Relaxed structures: I4/m Nb5Se4(100) on Fm-3m Fe3Si(110)

2 cells of Nb5Se4(100) on 3 of Fe3Si(110), with [001] along [1-1-2]; the film is strained by −0.3% and −1.9% in the plane and +1.1% along its normal. The learned potential PET-MAD placed the film on the substrate, for up to three pairs of terminations. DFT then relaxed up to 6 Å on each side of the interface, with the rest of the substrate held and the rest of the film rigid, and the same atoms of each slab alone.

The interface (54 Fe, 30 Nb, 24 Se and 18 Si atoms), relaxed in r2SCAN+rVV10:
126
Lattice="3.9658 5.6085 0 -7.9316 5.6085 0 0 0 40.32" pbc="T T F"
Fe 0 1.402 6.528
Fe -1.983 2.804 6.528
Fe 1.983 2.804 6.528
Fe -3.966 4.206 6.528
Fe 0 4.206 6.528
Si -5.949 5.609 6.528
Si -1.983 5.608 6.528
Si 1.983 5.608 6.528
Fe -3.966 7.011 6.528
Fe 0 7.011 6.528
Fe -1.983 8.413 6.528
Fe -3.966 9.815 6.528
Fe 0 0 8.511
Fe -1.983 1.402 8.511
Si -3.966 2.804 8.511
Si 0 2.804 8.511
Fe -5.949 4.206 8.511
Fe -1.983 4.206 8.511
Fe 1.983 4.206 8.511
Fe -3.966 5.608 8.511
Fe 0 5.608 8.511
Fe -5.949 7.011 8.511
Fe -1.983 7.011 8.511
Si -3.966 8.413 8.511
Fe 0 1.402 10.494
Fe -1.983 2.804 10.494
Fe 1.983 2.804 10.494
Fe -3.966 4.206 10.494
Fe 0 4.206 10.494
Si -5.949 5.609 10.494
Si -1.983 5.608 10.494
Si 1.983 5.608 10.494
Fe -3.966 7.011 10.494
Fe 0 7.011 10.494
Fe -1.983 8.413 10.494
Fe -3.966 9.815 10.494
Fe 0.002 0.005 12.462
Fe -1.977 1.426 12.502
Si 0.021 2.817 12.497
Fe -5.945 4.216 12.492
Fe -1.97 4.186 12.488
Fe 1.989 4.228 12.472
Fe -3.946 5.569 12.459
Fe 0.005 5.626 12.472
Fe -5.931 6.991 12.481
Fe -1.985 7.011 12.479
Si -3.963 8.432 12.469
Si -0.003 8.404 12.516
Fe 0.044 1.385 14.437
Fe -3.962 6.95 14.366
Fe -5.922 8.443 14.415
Fe -1.951 8.404 14.443
Fe -1.955 2.821 14.516
Fe -3.951 4.193 14.512
Fe 0.022 4.283 14.455
Si -1.98 5.588 14.486
Si 2.037 5.638 14.499
Fe 0.034 6.98 14.507
Fe -3.926 9.849 14.46
Si -5.918 5.596 14.555
Si 0.063 2.844 16.22
Si -3.913 8.301 16.184
Fe -3.971 5.625 16.444
Fe 2.071 4.171 16.519
Fe -7.857 5.645 16.468
Fe 0.088 5.606 16.543
Fe -1.954 6.998 16.453
Fe -5.901 7.136 16.471
Si 0.034 8.352 16.471
Fe -1.893 1.469 16.623
Fe -1.963 9.625 16.621
Fe -1.944 4.191 16.673
Se -3.393 9.892 18.641
Nb 0.459 2.83 18.72
Nb -3.872 4.213 18.725
Nb -2.199 6.035 18.698
Se -5.257 6.81 18.706
Nb 2.331 5.59 18.775
Se -1.929 2.416 19.834
Se 0.044 5.138 19.947
Nb -5.062 8.836 20.42
Nb -7.059 6.072 20.502
Se -2.914 7.307 21.103
Se -4.911 4.538 21.212
Nb 0.103 2.955 21.601
Nb 2.188 5.915 21.627
Nb -5.06 6.8 22.53
Nb -3.144 9.52 22.531
Se -1.754 4.39 22.781
Se 0.229 7.201 22.772
Se 2.22 3.685 23.141
Se 0.306 0.827 23.241
Nb -2.25 6.857 23.63
Nb -4.218 4.03 23.672
Nb -1.648 2.215 24.316
Nb 0.335 5.019 24.316
Se -4.473 6.321 25.008
Se -2.49 9.125 25.008
Nb -2.214 4.721 25.58
Nb -0.231 7.525 25.58
Se 0.038 3.121 26.154
Se 2.021 5.925 26.154
Nb -4.768 4.426 26.843
Nb -2.785 7.23 26.843
Nb -2.193 2.599 27.549
Nb -0.21 5.403 27.549
Se -6.772 5.834 27.71
Se -4.789 8.639 27.71
Se -2.663 5.036 28.39
Se -0.68 7.841 28.39
Nb 0.654 2.69 28.625
Nb 2.637 5.494 28.625
Nb -4.638 6.43 29.262
Nb -2.655 9.234 29.262
Se -1.483 2.094 30.127
Se 0.499 4.898 30.127
Nb -7.189 6.136 30.42
Nb -5.206 8.941 30.42
Se -5.077 4.636 31.22
Se -3.094 7.441 31.22
Nb 0.394 2.871 31.939
Nb 2.377 5.675 31.939
Nb -5.515 7.048 32.453
Nb -3.532 9.853 32.453
Se 0.129 0.955 33.827
Se 2.112 3.759 33.827

The strained slab of I4/m Nb5Se4(100) alone (30 Nb and 24 Se atoms), relaxed in r2SCAN+rVV10:
54
Lattice="3.9658 5.6085 0 -7.9316 5.6085 0 0 0 30.24" pbc="T T F"
Se -6.44 5.649 6.905
Se -4.452 8.45 6.898
Nb 1.188 2.369 8.255
Nb 3.162 5.159 8.254
Nb -4.732 6.546 8.791
Nb -2.751 9.349 8.791
Se -1.264 1.989 9.394
Se 0.713 4.798 9.4
Nb -7.048 6.079 10.241
Nb -5.066 8.884 10.242
Se -4.795 4.486 10.583
Se -2.811 7.289 10.582
Nb 0.302 2.985 11.375
Nb 2.285 5.789 11.375
Nb -4.994 6.732 12.059
Nb -3.013 9.534 12.059
Se -1.653 4.367 12.291
Se 0.33 7.172 12.291
Se 0.416 0.801 12.957
Se 2.398 3.606 12.958
Nb -4.124 4.013 13.164
Nb -2.141 6.817 13.163
Nb -1.563 2.199 13.867
Nb 0.42 5.003 13.867
Se -4.389 6.306 14.558
Se -2.406 9.11 14.558
Nb -2.129 4.706 15.131
Nb -0.146 7.51 15.131
Se 0.123 3.105 15.705
Se 2.106 5.91 15.705
Nb -4.683 4.41 16.394
Nb -2.7 7.214 16.394
Nb -2.108 2.584 17.1
Nb -0.125 5.388 17.1
Se -6.687 5.819 17.261
Se -4.704 8.623 17.261
Se -2.578 5.021 17.941
Se -0.595 7.825 17.941
Nb 0.738 2.675 18.176
Nb 2.721 5.479 18.176
Nb -4.553 6.415 18.813
Nb -2.57 9.219 18.813
Se -1.399 2.078 19.678
Se 0.584 4.882 19.678
Nb -7.104 6.121 19.971
Nb -5.121 8.925 19.971
Se -4.992 4.621 20.771
Se -3.009 7.425 20.771
Nb 0.479 2.856 21.49
Nb 2.462 5.66 21.49
Nb -5.43 7.033 22.004
Nb -3.447 9.837 22.004
Se 0.214 0.939 23.378
Se 2.197 3.744 23.378
